Relaxed point defects in MgTiN2 (R-3m)

Each is one defect in a periodic cell, named by the atoms that it adds and removes. Nearby atoms may have rearranged, and its site needn't be the most stable one. Unless it was free, the lattice is the bulk crystal's, which may come from another functional.

One N vacancy (Mg25N49Ti25), relaxed in PBEsol:
99
Lattice="-7.4979 -4.3289 4.9673 0 8.6579 4.9673 -7.4979 4.3289 -4.9673" pbc="T T T"
Mg -7.498 4.329 -4.942
Ti -9.108 3.399 -2.565
Ti -5.888 3.399 -2.565
Ti -7.498 6.188 -2.565
N -12.004 1.728 -1.339
N -8.99 1.749 -1.345
N -6.006 1.749 -1.345
N -2.992 1.728 -1.339
N -10.479 4.327 -1.345
N -4.517 4.327 -1.345
N -8.987 6.911 -1.345
N -6.009 6.911 -1.345
N -7.498 9.532 -1.339
Mg -11.989 0.011 -0.006
Mg -8.995 0.004 0.002
Mg -6.001 0.004 0.002
Mg -3.007 0.011 -0.006
Mg -13.483 2.599 -0.006
Mg -10.493 2.6 -0.004
Mg -7.498 2.571 0.015
Mg -4.503 2.6 -0.004
Mg -1.513 2.599 -0.006
Mg -11.992 5.195 0.002
Mg -9.02 5.208 0.015
Mg -5.976 5.208 0.015
Mg -3.004 5.195 0.002
Mg -10.495 7.788 0.002
Mg -7.498 7.787 -0.004
Mg -4.501 7.788 0.002
Mg -8.992 10.377 -0.006
Mg -6.004 10.377 -0.006
N -10.492 0.863 1.346
N -7.498 0.864 1.348
N -4.503 0.863 1.346
N -11.997 3.469 1.346
N -8.992 3.466 1.342
N -6.004 3.466 1.342
N -2.999 3.469 1.346
N -10.499 6.062 1.348
N -7.498 6.054 1.342
N -4.497 6.062 1.348
N -9.003 8.655 1.346
N -5.993 8.655 1.346
N -13.516 0.854 1.379
N -1.48 0.854 1.379
N -7.498 11.278 1.379
Ti -10.451 -0.856 2.493
Ti -7.498 -0.864 2.475
Ti -4.545 -0.856 2.493
Ti -12.007 1.726 2.5
Ti -9.003 1.741 2.482
Ti -5.993 1.741 2.482
Ti -2.989 1.726 2.5
Ti -10.491 4.32 2.482
Ti -7.498 4.329 2.508
Ti -4.505 4.32 2.482
Ti -13.464 4.364 2.493
Ti -1.532 4.364 2.493
Ti -11.995 6.925 2.475
Ti -8.986 6.926 2.482
Ti -6.009 6.926 2.482
Ti -3.001 6.925 2.475
Ti -10.511 9.478 2.493
Ti -7.498 9.536 2.5
Ti -4.485 9.478 2.493
N -7.498 -2.599 3.631
N -9.002 -0.002 3.63
N -5.994 -0.002 3.63
N -10.497 2.598 3.623
N -7.498 2.597 3.629
N -4.499 2.598 3.623
N -12.001 5.192 3.63
N -8.997 5.195 3.629
N -5.998 5.195 3.629
N -2.995 5.192 3.63
N -13.498 7.793 3.631
N -10.497 7.797 3.63
N -7.498 7.792 3.623
N -4.499 7.797 3.63
N -1.498 7.793 3.631
Mg -7.498 0.874 4.967
Mg -8.996 3.464 4.973
Mg -6 3.464 4.973
Mg -10.49 6.056 4.967
Mg -7.498 6.059 4.973
Mg -4.506 6.056 4.967
N -7.498 -0.873 6.306
N -9.002 1.728 6.316
N -5.994 1.728 6.316
N -10.502 4.327 6.316
N -7.498 4.329 6.32
N -4.494 4.327 6.316
N -12.003 6.93 6.306
N -8.998 6.932 6.316
N -5.998 6.932 6.316
N -2.993 6.93 6.306
Ti -7.498 2.607 7.472
Ti -8.989 5.19 7.472
Ti -6.006 5.19 7.472
